Relaxed surfaces of BaMn2Co4As4 (I4/mmm)

Miller indices refer to the conventional cell with roughly a = 3.9 Å, c = 24.3 Å. A slab's termination, or an adsorbate's site, needn't be the most stable one. Unless it was free, the lattice is the bulk crystal's, which may come from another functional.

A (001) slab with As4Co4 beyond the crystal's formula (As8BaCo8Mn2), relaxed in r2SCAN:
19
Lattice="3.8987 0 0 0 3.8987 0 0 0 35.8887" pbc="T T F"
As 0 0 8.05
Co 1.949 0 9.257
Co 0 1.949 9.257
As 1.949 1.949 10.498
Mn 1.949 1.949 13.034
As 0 0 13.407
Co 1.949 0 14.726
Co 0 1.949 14.726
As 1.949 1.949 15.996
Ba 0 0 17.936
As 1.949 1.949 19.876
Co 1.949 0 21.146
Co 0 1.949 21.146
As 0 0 22.464
Mn 1.949 1.949 22.838
As 1.949 1.949 25.374
Co 1.949 0 26.615
Co 0 1.949 26.615
As 0 0 27.822

A (001) slab with As4BaCo4 beyond the crystal's formula (As8Ba2Co8Mn2), relaxed in r2SCAN:
20
Lattice="3.8987 0 0 0 3.8987 0 0 0 36.8173" pbc="T T F"
As 0 0 8.049
Co 1.949 0 9.24
Co 0 1.949 9.24
As 1.949 1.949 10.452
Ba 0 0 12.427
As 1.949 1.949 14.361
Co 1.949 0 15.635
Co 0 1.949 15.635
As 0 0 16.928
Mn 1.949 1.949 17.367
Mn 0 0 19.442
As 1.949 1.949 19.882
Co 1.949 0 21.175
Co 0 1.949 21.175
As 0 0 22.449
Ba 1.949 1.949 24.382
As 0 0 26.356
Co 1.949 0 27.568
Co 0 1.949 27.568
As 1.949 1.949 28.759

A (001) slab with As8Co8Mn2 beyond the crystal's formula (As16Ba2Co16Mn6), relaxed in r2SCAN:
40
Lattice="3.8987 0 0 0 7.7974 0 0 0 35.8887" pbc="T T F"
As 0 0 8.012
As 0 3.899 8.002
Co 1.949 0 9.23
Co 0 1.958 9.212
Co 1.949 3.899 9.174
Co 0 5.839 9.212
As 1.949 1.995 10.475
As 1.949 5.803 10.475
Mn 0 0 10.934
Mn 1.949 1.944 13.007
Mn 1.949 5.853 13.007
As 0 0 13.431
As 0 3.899 13.398
Co 1.949 0 14.73
Co 0 1.962 14.724
Co 1.949 3.899 14.718
Co 0 5.835 14.724
As 1.949 1.955 16
As 1.949 5.843 16
Ba 0 0 17.941
Ba 0 3.899 17.941
As 1.949 1.955 19.883
As 1.949 5.843 19.883
Co 1.949 0 21.153
Co 0 1.962 21.159
Co 1.949 3.899 21.165
Co 0 5.836 21.159
As 0 0 22.452
As 0 3.899 22.484
Mn 1.949 1.944 22.875
Mn 1.949 5.853 22.875
Mn 0 0 24.949
As 1.949 1.995 25.407
As 1.949 5.803 25.407
Co 1.949 0 26.653
Co 0 1.958 26.67
Co 1.949 3.899 26.709
Co 0 5.839 26.67
As 0 0 27.871
As 0 3.899 27.881

A (001) slab with As4Co4Mn2 beyond the crystal's formula (As8BaCo8Mn4), relaxed in r2SCAN:
21
Lattice="3.8987 0 0 0 3.8987 0 0 0 35.8887" pbc="T T F"
As 0 0 7.962
Co 1.949 0 9.192
Co 0 1.949 9.192
As 1.949 1.949 10.478
Mn 0 0 10.93
Mn 1.949 1.949 12.997
As 0 0 13.432
Co 1.949 0 14.722
Co 0 1.949 14.722
As 1.949 1.949 16.009
Ba 0 0 17.944
As 1.949 1.949 19.879
Co 1.949 0 21.165
Co 0 1.949 21.165
As 0 0 22.456
Mn 1.949 1.949 22.891
Mn 0 0 24.958
As 1.949 1.949 25.411
Co 1.949 0 26.697
Co 0 1.949 26.697
As 0 0 27.926
